Trigonal LaHAt2 from first principles

LaHAt2 was built from LaFAt2 (R3m; itself a constructed crystal) by replacing F by H.

Method
Structure relaxed by HSE06+D3 in the program VASP. Relaxed separately: r2SCAN+D3(BJ) (VASP), rev-vdW-DF2 (VASP) and vdW-DF2 (VASP).

Computing times, on virtual CPUs of a shared Intel Xeon server
Method | k-points | One run
HSE06+D3 (VASP) | 3×3×3 | 4.2 min on 1 CPU
rev-vdW-DF2 (VASP) | 8×8×8 | 3.1 min on 2 CPUs
r2SCAN+D3(BJ) (VASP) | 8×8×8 | 3.8 min on 2 CPUs
vdW-DF2 (VASP) | 8×8×8 | 5.1 min on 2 CPUs
One run is the wall time to compute the 4-atom cell from scratch, at fixed geometry with those k-points, plus any analysis of its bands, orbitals and charges, which differs between methods. Semilocal runs correct the energies, forces and stresses of HSE06+D3 (VASP) for a coarse k-mesh, and a single run's time leaves them out.

Spin-orbit coupling splits the 6p bands of At by 2 eV or more, so the gaps, masses and densities of states of a method without it are rough. HSE06+D3 (VASP): In tests on layered crystals, this functional mostly had a layer's own lattice within 1%, but put the layers 2 to 3% too far apart. vdW-DF2 is the second nonlocal van der Waals functional, made for molecules. vdW-DF2 typically makes a semiconductor's gap 1.0 eV too narrow. The HSE06+D3 k-mesh is coarse, which can put its gap about 0.1 eV off.

Structure
data_LaHAt2
_symmetry_space_group_name_H-M 'R3m'
_symmetry_Int_Tables_number 160
_cell_length_a 4.253
_cell_length_b 4.253
_cell_length_c 24.477
_cell_angle_alpha 90
_cell_angle_beta 90
_cell_angle_gamma 120
loop_
_atom_site_label
_atom_site_fract_x
_atom_site_fract_y
_atom_site_fract_z
H1 0 0 0.6668
La1 0 0 0.0001
At1 0 0 0.2411
At2 0 0 0.4259

Properties
Property | HSE06+D3 | r2SCAN+D3(BJ) | rev-vdW-DF2 | vdW-DF2
Band gap (eV) | 3.63 | 3.08 | 2.59 | 2.48
Formation energy (eV/atom) | n/a | −1.536 | −1.330 | n/a
Volume per atom (Å³) | 31.94 | 31.73 | 31.33 | 35.32
Bulk modulus (GPa) | 18 | 23 | 23 | n/a
Harmonic-mean hole mass (m_e) | n/a | 1.39 | n/a | 1.17
Shear modulus (GPa) | 11 | 14 | 14 | n/a
Highest TO phonon at Γ (cm⁻¹) | n/a | n/a | 852 | n/a

In HSE06+D3 the gap is indirect. The hybrid DSH in the program VASP has no result, as it needs a permittivity, and no sound one was reached.

Stability
At 0 K, rev-vdW-DF2 finds no imaginary vibration at the zone centre.